Relaxed surfaces of Tm3B5O12 (Pmna)

Miller indices refer to the conventional cell with roughly a = 12.8 Å, b = 4.6 Å, c = 12.4 Å. A slab's termination, or an adsorbate's site, needn't be the most stable one. Unless it was free, the lattice is the bulk crystal's, which may come from another functional.

A (001) slab (20 B, 48 O and 12 Tm atoms), relaxed in r2SCAN:
80
Lattice="4.5686 0 0 0 12.7384 0 0 0 27.7199" pbc="T T F"
O 1.648 9.544 7.519
O 3.405 6.409 7.889
B 2.298 10.375 8.339
Tm 0.089 8.329 8.385
Tm 4.522 4.774 8.555
O 3.493 2.741 8.781
O 3.571 10.203 8.788
O 1.642 11.613 8.823
O 1.226 6.4 8.875
O 1.628 1.245 9.131
B 2.599 6.525 9.096
B 2.25 2.491 9.171
B 2.315 12.718 9.273
O 3.522 0.009 9.845
O 1.419 3.454 9.827
O 3.023 7.677 9.846
O 3.115 5.205 9.984
O 1.084 9.108 10.133
Tm 4.549 10.901 10.657
Tm 0.002 1.656 10.791
B 2.329 4.364 10.804
B 2.151 8.403 10.753
O 3.112 3.331 11.529
O 3.041 9.357 11.536
O 1.125 12.686 11.527
O 1.507 5.09 11.72
O 1.551 7.502 11.775
B 2.074 6.321 12.396
O 2.999 1.169 12.53
O 2.994 11.495 12.542
O 0.979 2.543 12.632
B 2.402 2.522 12.64
O 3.456 6.29 12.566
B 2.382 10.14 12.602
B 2.094 12.681 12.578
O 0.959 10.119 12.651
Tm 4.533 8.053 13.112
Tm 4.564 4.596 13.224
O 1.348 6.317 13.789
O 2.974 3.145 13.857
O 2.974 9.514 13.863
O 1.348 12.686 13.931
Tm 4.564 10.965 14.496
Tm 4.533 1.684 14.608
O 0.959 3.749 15.069
B 2.382 3.771 15.117
B 2.094 6.312 15.142
O 0.979 8.912 15.088
B 2.402 8.891 15.08
O 2.994 5.126 15.178
O 2.999 7.539 15.19
O 3.456 12.659 15.154
B 2.074 12.69 15.324
O 1.551 1.133 15.945
O 1.507 11.46 16
O 3.041 2.987 16.184
O 1.125 6.317 16.193
O 3.112 9.701 16.191
Tm 0.002 8.025 16.929
B 2.329 10.733 16.916
B 2.151 2.034 16.967
Tm 4.549 4.532 17.063
O 1.084 2.739 17.586
O 3.115 11.574 17.736
O 3.023 1.308 17.873
O 3.522 6.378 17.875
O 1.419 9.823 17.893
B 2.315 6.349 18.447
B 2.25 8.86 18.549
B 2.599 0.156 18.624
O 1.628 7.614 18.589
O 1.226 0.031 18.845
O 3.571 3.834 18.932
O 1.642 5.243 18.897
O 3.493 9.11 18.939
Tm 4.522 11.143 19.164
Tm 0.089 1.959 19.335
B 2.298 4.006 19.381
O 3.405 0.039 19.831
O 1.648 3.175 20.201

A (001) slab (20 B, 48 O and 12 Tm atoms), relaxed in r2SCAN with the first 33 atoms held:
80
Lattice="4.5686 0 0 0 12.7384 0 0 0 27.5779" pbc="T T F"
O 1.104 0 11.623
O 3.159 3.399 11.555
O 3.159 9.339 11.555
O 1.529 5.147 11.677
O 1.529 7.591 11.677
B 2.087 6.369 12.324
O 3.472 6.369 12.491
B 2.113 0 12.611
O 3.019 1.21 12.558
O 1.011 2.601 12.639
B 2.432 2.572 12.63
O 1.011 10.138 12.639
B 2.432 10.166 12.63
O 3.019 11.529 12.558
Tm 0.009 4.644 13.159
Tm 0.009 8.094 13.159
O 1.386 6.369 13.718
O 3.015 3.185 13.86
O 3.015 9.554 13.86
O 1.386 0 14.002
Tm 0.009 1.725 14.561
Tm 0.009 11.014 14.561
O 1.011 3.768 15.081
B 2.432 3.797 15.09
B 2.113 6.369 15.109
B 2.432 8.941 15.09
O 1.011 8.97 15.081
O 3.472 0 15.229
O 3.019 5.159 15.162
O 3.019 7.579 15.162
B 2.087 0 15.396
O 1.529 1.222 16.043
O 1.529 11.516 16.043
O 1.742 3.184 7.471
O 1.742 9.554 7.471
O 3.638 6.369 7.937
B 2.369 2.376 8.342
Tm 0.207 4.436 8.346
Tm 0.207 8.302 8.346
B 2.369 10.362 8.342
O 1.435 6.369 8.539
O 3.654 2.57 8.757
O 3.654 10.169 8.757
O 1.709 1.181 8.865
O 1.709 11.557 8.865
B 2.775 6.369 9.116
B 2.386 0 9.182
O 3.567 0 9.824
O 3.115 5.121 9.857
O 3.115 7.617 9.857
O 1.239 3.564 10.047
O 1.239 9.174 10.047
Tm 0.081 1.784 10.573
Tm 0.081 10.955 10.573
B 2.253 4.318 10.688
B 2.253 8.42 10.688
O 3.118 2.999 16.224
O 1.144 6.369 16.164
O 3.118 9.739 16.224
B 2.321 1.995 16.931
Tm 0.003 4.641 16.866
Tm 0.003 8.098 16.866
B 2.321 10.744 16.931
O 3.097 1.212 17.837
O 3.547 6.369 17.811
O 3.097 11.526 17.837
O 1.399 2.936 17.91
O 1.399 9.802 17.91
B 2.313 6.369 18.297
B 2.244 3.902 18.543
B 2.244 8.836 18.543
B 2.603 0 18.583
O 1.627 5.167 18.57
O 1.627 7.571 18.57
O 1.212 0 18.828
O 3.508 3.685 18.87
O 3.508 9.053 18.87
Tm 4.543 1.722 19.318
Tm 4.543 11.016 19.318
O 3.39 0 19.827

A (100) slab (20 B, 48 O and 12 Tm atoms), relaxed in r2SCAN with the first 31 atoms held:
80
Lattice="4.5686 0 0 0 12.4199 0 0 0 26.8287" pbc="T T F"
Tm 0 0 11.124
Tm 0.009 3.806 11.085
Tm 4.56 8.614 11.085
O 3.019 1.803 11.6
O 1.529 5.288 11.587
O 3.04 7.132 11.587
O 1.55 10.617 11.6
O 1.104 0.868 12.809
B 2.113 1.856 12.809
O 1.386 3.247 12.809
O 3.472 4.474 12.809
B 2.087 4.641 12.809
B 2.482 7.779 12.809
O 1.096 7.946 12.809
O 3.182 9.173 12.809
B 2.455 10.564 12.809
O 3.464 11.552 12.809
O 3.019 1.803 14.019
O 1.529 5.288 14.032
O 3.04 7.132 14.032
O 1.55 10.617 14.019
Tm 0 0 14.495
Tm 0.009 3.806 14.534
Tm 4.56 8.614 14.534
B 2.284 6.21 14.868
O 1.011 1.884 15.41
B 2.432 1.875 15.382
B 2.137 10.545 15.382
O 3.558 10.536 15.41
O 3.159 5.41 15.78
O 1.41 7.01 15.78
O 1.496 0.941 7.678
O 3.319 4.455 7.686
O 1.249 7.965 7.686
O 3.073 11.479 7.678
Tm 0.079 2.329 8.204
Tm 4.49 10.091 8.204
Tm 0 6.21 8.289
B 2.284 0 8.392
O 1.15 4.324 8.859
B 2.587 4.332 8.898
B 1.981 8.088 8.898
O 3.418 8.096 8.859
O 3.174 0.821 9.413
O 1.395 11.599 9.413
O 3.079 3.11 9.624
O 1.49 9.31 9.624
O 3.211 5.444 9.886
O 1.357 6.976 9.886
O 1.028 1.931 10.192
B 2.465 1.881 10.215
B 2.104 10.539 10.215
O 3.54 10.489 10.192
B 2.284 6.21 10.765
O 3.026 3.096 15.988
O 1.542 9.324 15.988
O 3.157 0.798 16.219
O 1.412 11.622 16.219
B 2.451 4.344 16.549
B 2.118 8.076 16.549
O 1.031 4.324 16.576
O 3.537 8.096 16.576
B 2.284 0 17.107
Tm 4.563 2.411 17.501
Tm 0.006 10.009 17.501
Tm 0 6.21 17.673
O 1.53 0.921 17.97
O 3.053 4.373 17.956
O 1.516 8.047 17.956
O 3.039 11.499 17.97
B 2.248 1.768 18.855
B 1.928 4.276 18.868
B 2.64 8.144 18.868
B 2.32 10.652 18.855
O 3.51 1.636 19.125
O 1.507 2.941 19.113
O 3.062 9.479 19.113
O 1.059 10.784 19.125
O 1.17 5.283 19.163
O 3.398 7.137 19.163

A (101) slab (40 B, 96 O and 24 Tm atoms), relaxed in r2SCAN with the first 80 atoms held:
160
Lattice="4.5686 0 0 0 17.791 0 0 0 32.4791" pbc="T T F"
O 1.104 7.839 11.992
O 3.464 16.735 11.992
O 1.011 2.727 12.147
O 3.558 11.623 12.147
B 2.432 2.7 12.16
O 3.019 6.32 12.167
B 2.137 11.596 12.16
O 1.55 15.216 12.167
O 3.015 3.997 12.613
O 1.554 12.893 12.613
O 3.019 1.675 13.06
O 1.011 5.268 13.08
B 2.432 5.295 13.067
O 1.55 10.57 13.06
B 2.137 14.19 13.067
O 3.558 14.163 13.08
O 1.104 0.156 13.235
O 3.464 9.051 13.235
Tm 0 7.238 13.79
Tm 0 16.134 13.79
B 2.113 0.845 13.942
B 2.455 9.741 13.942
Tm 0.009 3.442 14.135
Tm 4.56 12.337 14.135
O 3.159 5.453 14.413
O 1.41 14.348 14.413
O 1.55 8.838 14.749
O 3.019 17.733 14.749
O 1.386 1.816 14.938
O 3.182 10.712 14.938
O 1.529 4.116 15.546
O 3.04 13.012 15.546
B 2.284 5.359 15.623
O 1.41 6.57 15.559
B 2.284 14.254 15.623
O 3.159 15.465 15.559
O 3.472 2.673 15.817
B 2.137 7.912 15.751
O 3.558 7.898 15.778
O 1.096 11.568 15.817
O 1.011 16.794 15.778
B 2.432 16.808 15.751
B 2.087 2.79 15.936
B 2.482 11.685 15.936
Tm 0.009 0.972 16.543
Tm 4.56 9.867 16.543
O 3.04 5.404 16.867
O 1.529 14.299 16.867
O 1.554 8.333 17.06
O 3.015 17.228 17.06
O 1.529 2.366 17.252
O 3.04 11.262 17.252
Tm 4.56 6.798 17.577
Tm 0.009 15.693 17.577
B 2.482 4.98 18.183
B 2.087 13.875 18.183
O 1.096 5.097 18.303
O 3.558 8.767 18.341
O 3.472 13.992 18.303
O 1.011 17.662 18.341
B 2.137 8.753 18.368
B 2.432 17.649 18.368
B 2.284 2.411 18.497
B 2.284 11.307 18.497
O 3.159 1.2 18.56
O 3.04 3.654 18.573
O 1.41 10.095 18.56
O 1.529 12.549 18.573
O 3.182 5.953 19.181
O 1.386 14.849 19.181
O 1.55 7.827 19.37
O 3.019 16.723 19.37
O 1.41 2.317 19.706
O 3.159 11.212 19.706
Tm 4.56 4.328 19.985
Tm 0.009 13.223 19.985
B 2.455 6.924 20.177
B 2.113 15.82 20.177
Tm 0 0.531 20.329
Tm 0 9.427 20.329
O 1.461 5.591 7.891
O 3.107 14.486 7.891
Tm 0.214 1.478 8.128
O 3.191 8.532 8.051
Tm 4.355 10.374 8.128
O 1.377 17.428 8.051
O 2.913 2.344 8.283
O 1.656 11.24 8.283
Tm 4.54 6.867 8.771
Tm 0.029 15.762 8.771
B 2.079 4.894 8.862
B 2.489 13.79 8.862
O 3.38 5.092 9.294
B 2.48 8.767 9.312
O 1.037 8.87 9.258
O 1.189 13.987 9.294
B 2.088 17.663 9.312
O 3.531 17.766 9.258
O 1.406 3.687 9.44
O 3.163 12.583 9.44
B 2.309 2.511 9.556
B 2.26 11.407 9.556
O 1.427 1.292 9.823
O 3.141 10.187 9.823
O 1.211 6.163 10.426
O 2.982 7.865 10.355
O 3.358 15.058 10.426
O 1.586 16.76 10.355
O 3.161 2.541 10.782
O 1.407 11.436 10.782
Tm 0.007 4.523 11.061
Tm 4.562 13.418 11.061
B 2.032 7.054 11.246
B 2.537 15.95 11.246
Tm 4.545 0.7 11.485
Tm 0.024 9.595 11.485
O 3.462 7.612 20.89
O 1.106 16.507 20.89
B 2.124 2.463 21.041
O 3.541 2.5 21.023
O 1.028 11.396 21.023
B 2.445 11.359 21.041
O 1.555 6.083 21.055
O 3.013 14.979 21.055
O 1.54 3.759 21.518
O 3.028 12.655 21.518
O 1.508 1.439 21.932
B 2.14 5.053 21.912
O 3.06 10.334 21.932
B 2.429 13.949 21.912
O 3.556 5.022 22.025
O 1.012 13.917 22.025
O 3.489 0.014 22.151
O 1.08 8.909 22.151
Tm 0.007 7.108 22.78
Tm 4.561 16.004 22.78
B 2.432 0.643 22.852
B 2.137 9.539 22.852
Tm 4.546 3.117 23.051
Tm 0.022 12.013 23.051
O 1.441 5.208 23.314
O 3.128 14.104 23.314
O 2.969 8.556 23.606
O 1.6 17.451 23.606
O 3.006 1.74 23.794
O 1.563 10.636 23.794
B 2.485 5.191 24.241
B 2.083 14.086 24.241
B 2.285 7.599 24.362
B 2.284 16.494 24.362
B 2.29 2.702 24.498
O 3.087 6.382 24.543
B 2.278 11.598 24.498
O 1.482 15.277 24.543
O 3.034 3.966 24.597
O 1.018 7.597 24.622
O 1.535 12.861 24.597
O 3.55 16.492 24.622
O 1.029 2.665 24.795
O 3.54 11.56 24.795
